Relaxed structures: F-43m ZnSe(100) on P21/c Ca3WO6(001)

2 cells of ZnSe(100) on 1 of Ca3WO6(001), with [001] along [100]; the film is strained by +2.9% and −2.2% in the plane and −0.2% along its normal. The learned potential PET-MAD placed the film on the substrate, for up to three pairs of terminations. DFT then relaxed up to 6 Å on each side of the interface, with the rest of the substrate held and the rest of the film rigid, and the same atoms of each slab alone.

The interface (15 Ca, 30 O, 14 Se, 5 W and 14 Zn atoms), relaxed in r2SCAN+rVV10:
78
Lattice="5.5181 0 0 0 5.8114 0 0 0 51.84" pbc="T T F"
O 0.948 4.418 6.758
O 1.636 1.131 7.288
Ca 2.792 3.073 7.328
W 0.288 5.799 7.727
O 4.601 1.487 7.921
O 4.194 4.713 8.033
Ca 3.065 0.414 9.388
Ca 5.452 3.156 9.447
O 0.895 5.412 9.398
O 2.243 2.666 9.633
O 3.798 4.499 10.927
O 4.402 1.844 11.008
W 2.839 2.919 11.442
Ca 0.091 5.791 11.516
O 1.284 3.922 11.864
O 1.936 1.302 12.026
O 3.485 3.217 13.254
Ca 0.178 2.558 13.403
Ca 2.752 5.464 13.5
O 4.964 0.311 13.648
O 0.994 4.208 14.877
O 1.647 1.016 15.039
W 0.073 0 15.443
Ca 2.833 2.906 15.443
O 4.019 4.796 15.847
O 4.671 1.604 16.009
O 0.702 5.5 17.238
Ca 2.913 0.348 17.387
Ca 5.487 3.253 17.483
O 2.18 2.595 17.632
O 3.729 4.51 18.86
O 4.381 1.89 19.022
Ca 0.049 0 19.427
W 2.808 2.906 19.427
O 1.235 3.922 19.831
O 1.887 1.302 19.993
O 3.441 3.226 21.217
Ca 0.128 2.549 21.349
Ca 2.693 5.472 21.477
O 4.911 0.299 21.601
O 0.89 4.161 22.869
O 1.583 1.018 23.049
Ca 2.82 2.923 23.389
W 5.501 5.809 23.425
O 3.881 4.858 23.81
O 4.619 1.626 23.969
O 0.584 5.451 25.155
Ca 2.708 0.432 25.27
Ca 0.157 3.213 25.258
O 2.269 2.632 25.599
Zn 2.95 3.267 27.23
Se 4.916 2.154 27.969
Se 2.008 5.262 28.055
Zn 0.649 3.703 29.429
Zn 3.514 0.726 29.466
Se 2.107 2.251 30.814
Se 4.878 5.143 30.895
Zn 0.755 0.813 32.254
Zn 3.467 3.682 32.255
Se 4.868 2.245 33.66
Se 2.109 5.151 33.66
Zn 3.488 0.792 35.068
Zn 0.729 3.698 35.068
Se 2.109 2.245 36.476
Se 4.868 5.151 36.476
Zn 0.729 0.792 37.885
Zn 3.488 3.698 37.885
Se 4.868 2.245 39.293
Se 2.109 5.151 39.293
Zn 3.488 0.792 40.701
Zn 0.729 3.698 40.701
Se 2.092 2.246 42.109
Se 4.878 5.144 42.108
Zn 0.723 0.791 43.544
Zn 3.482 3.698 43.519
Se 4.687 2.087 44.988
Se 2.28 5.31 44.99
Zn 0.722 3.701 45.104

The strained slab of F-43m ZnSe(100) alone (14 Se and 14 Zn atoms), relaxed in r2SCAN+rVV10:
28
Lattice="5.5181 0 0 0 5.8114 0 0 0 30.72" pbc="T T F"
Zn 3.491 3.712 6.735
Se 5.047 2.1 6.849
Se 1.938 5.324 6.853
Zn 3.496 0.803 8.296
Zn 0.734 3.708 8.318
Se 2.129 2.264 9.733
Se 4.858 5.153 9.733
Zn 0.736 0.802 11.126
Zn 3.495 3.707 11.147
Se 4.872 2.253 12.541
Se 2.113 5.159 12.541
Zn 3.493 0.8 13.949
Zn 0.734 3.706 13.949
Se 2.113 2.253 15.358
Se 4.872 5.159 15.358
Zn 0.734 0.8 16.766
Zn 3.493 3.706 16.766
Se 4.872 2.253 18.174
Se 2.113 5.159 18.174
Zn 3.493 0.8 19.582
Zn 0.734 3.706 19.582
Se 2.096 2.254 20.991
Se 4.883 5.152 20.99
Zn 0.727 0.799 22.425
Zn 3.486 3.706 22.4
Se 4.692 2.095 23.869
Se 2.285 5.318 23.871
Zn 0.726 3.709 23.985

The interface (15 Ca, 30 O, 14 Se, 5 W and 14 Zn atoms), relaxed in r2SCAN+rVV10:
78
Lattice="5.5181 0 0 0 5.8114 0 0 0 51.84" pbc="T T F"
O 0.672 5.48 6.798
Ca 2.68 0.311 7.138
O 2.389 2.595 7.12
Ca 0.253 3.37 7.163
O 3.769 4.553 8.414
O 4.558 1.985 8.597
Ca 0.073 0.022 8.925
W 2.929 2.909 8.92
O 1.299 3.881 9.303
O 2.031 1.234 9.403
O 3.476 3.202 10.748
Ca 0.183 2.562 10.874
Ca 2.757 5.456 10.972
O 4.964 0.319 11.133
O 0.994 4.208 12.35
O 1.647 1.016 12.512
W 0.073 0 12.916
Ca 2.833 2.906 12.916
O 4.019 4.796 13.321
O 4.671 1.604 13.483
O 0.702 5.5 14.711
Ca 2.913 0.348 14.86
Ca 5.487 3.253 14.956
O 2.18 2.595 15.105
O 3.729 4.51 16.334
O 4.381 1.89 16.496
Ca 0.049 0 16.9
W 2.808 2.906 16.9
O 1.235 3.922 17.304
O 1.887 1.302 17.466
O 3.436 3.217 18.695
Ca 0.129 2.558 18.843
Ca 2.703 5.464 18.94
O 4.915 0.311 19.089
O 0.945 4.208 20.317
O 1.6 0.999 20.476
Ca 2.793 2.884 20.804
W 0.031 0.003 20.905
O 3.979 4.759 21.317
O 4.602 1.599 21.421
O 0.617 5.551 22.712
Ca 2.89 0.287 22.856
O 2.036 2.567 22.924
Ca 5.349 3.282 22.948
O 4.175 1.805 24.334
O 3.726 4.407 24.333
W 2.608 2.918 24.609
O 1.146 3.903 25.045
Ca 5.473 0.055 25.088
O 1.879 1.356 25.429
Zn 1.659 1.656 27.352
Se 3.132 3.371 27.871
Se 0.012 0.19 28.052
Zn 4.315 1.836 29.41
Zn 1.611 4.644 29.353
Se 2.935 0.338 30.787
Se 0.219 3.24 30.805
Zn 1.573 1.776 32.21
Zn 4.332 4.7 32.188
Se 0.193 0.333 33.603
Se 2.952 3.238 33.603
Zn 4.331 1.786 35.012
Zn 1.572 4.691 35.012
Se 2.952 0.333 36.42
Se 0.193 3.238 36.42
Zn 1.572 1.786 37.828
Zn 4.331 4.691 37.828
Se 0.193 0.333 39.236
Se 2.952 3.238 39.236
Zn 4.331 1.786 40.645
Zn 1.572 4.691 40.645
Se 2.962 0.34 42.052
Se 0.176 3.238 42.053
Zn 1.565 1.786 43.462
Zn 4.325 4.692 43.488
Se 0.364 0.174 44.933
Se 2.771 3.397 44.932
Zn 4.324 1.782 45.047

The interface (15 Ca, 30 O, 14 Se, 5 W and 14 Zn atoms), relaxed in r2SCAN+rVV10:
78
Lattice="5.5181 0 0 0 5.8114 0 0 0 53.76" pbc="T T F"
O 0.948 4.418 6.868
O 1.636 1.131 7.398
Ca 2.792 3.073 7.438
W 0.288 5.799 7.837
O 4.601 1.487 8.031
O 4.194 4.713 8.143
Ca 3.065 0.414 9.498
O 0.895 5.412 9.508
Ca 5.452 3.156 9.557
O 2.243 2.666 9.742
O 3.798 4.499 11.037
O 4.402 1.844 11.118
W 2.839 2.919 11.552
Ca 0.091 5.791 11.626
O 1.284 3.922 11.974
O 1.936 1.302 12.136
O 3.485 3.217 13.364
Ca 0.178 2.558 13.513
Ca 2.752 5.464 13.61
O 4.964 0.311 13.758
O 0.994 4.208 14.987
O 1.647 1.016 15.149
W 0.073 0 15.553
Ca 2.833 2.906 15.553
O 4.019 4.796 15.957
O 4.671 1.604 16.119
O 0.702 5.5 17.348
Ca 2.913 0.348 17.497
Ca 5.487 3.253 17.593
O 2.18 2.595 17.742
O 3.729 4.51 18.97
O 4.381 1.89 19.132
Ca 0.049 0 19.537
W 2.808 2.906 19.537
O 1.235 3.922 19.941
O 1.887 1.302 20.103
O 3.417 3.208 21.345
Ca 0.124 2.545 21.441
Ca 2.688 5.472 21.587
O 4.908 0.313 21.696
O 0.884 4.157 22.945
O 1.526 1.069 23.125
Ca 2.771 2.917 23.531
W 5.482 5.793 23.522
O 3.874 4.827 23.843
O 4.531 1.573 24.141
O 0.656 5.413 25.195
Ca 2.71 0.412 25.336
Ca 0.09 3.196 25.354
O 2 2.396 26.066
Se 4.037 4.611 27.23
Zn 2.485 2.949 27.816
Zn 5.055 5.608 29.029
Se 3.766 1.629 29.747
Se 1.279 4.242 29.798
Zn 2.521 0.044 31.18
Zn 5.259 2.942 31.194
Se 1.108 1.463 32.587
Se 3.889 4.398 32.606
Zn 5.26 0.023 33.999
Zn 2.501 2.928 33.999
Se 3.88 1.476 35.407
Se 1.121 4.381 35.407
Zn 2.501 0.023 36.815
Zn 5.26 2.928 36.815
Se 1.121 1.476 38.224
Se 3.88 4.381 38.224
Zn 5.26 0.023 39.632
Zn 2.501 2.928 39.632
Se 3.88 1.476 41.04
Se 1.121 4.381 41.04
Zn 2.506 0.046 42.442
Zn 5.249 2.909 42.443
Se 3.878 4.383 43.844
Se 1.119 1.477 43.892
Zn 2.151 3.287 45.179
Zn 0.087 5.483 45.181
Se 1.11 4.374 46.903

The strained slab of F-43m ZnSe(100) alone (14 Se and 14 Zn atoms), relaxed in r2SCAN+rVV10:
28
Lattice="5.5181 0 0 0 5.8114 0 0 0 33.6" pbc="T T F"
Se 3.871 4.385 6.715
Zn 2.844 3.283 8.438
Zn 4.905 5.473 8.444
Se 3.871 1.474 9.725
Se 1.115 4.377 9.779
Zn 2.482 0.047 11.176
Zn 5.265 2.896 11.175
Se 1.113 1.47 12.592
Se 3.873 4.378 12.565
Zn 5.252 0.018 13.98
Zn 2.493 2.924 13.98
Se 3.873 1.471 15.389
Se 1.113 4.376 15.389
Zn 2.493 0.018 16.797
Zn 5.252 2.924 16.797
Se 1.113 1.471 18.205
Se 3.873 4.376 18.205
Zn 5.252 0.018 19.613
Zn 2.493 2.924 19.613
Se 3.873 1.471 21.022
Se 1.113 4.376 21.022
Zn 2.498 0.042 22.423
Zn 5.241 2.904 22.424
Se 3.87 4.378 23.825
Se 1.112 1.472 23.873
Zn 2.144 3.282 25.161
Zn 0.08 5.478 25.163
Se 1.102 4.369 26.885
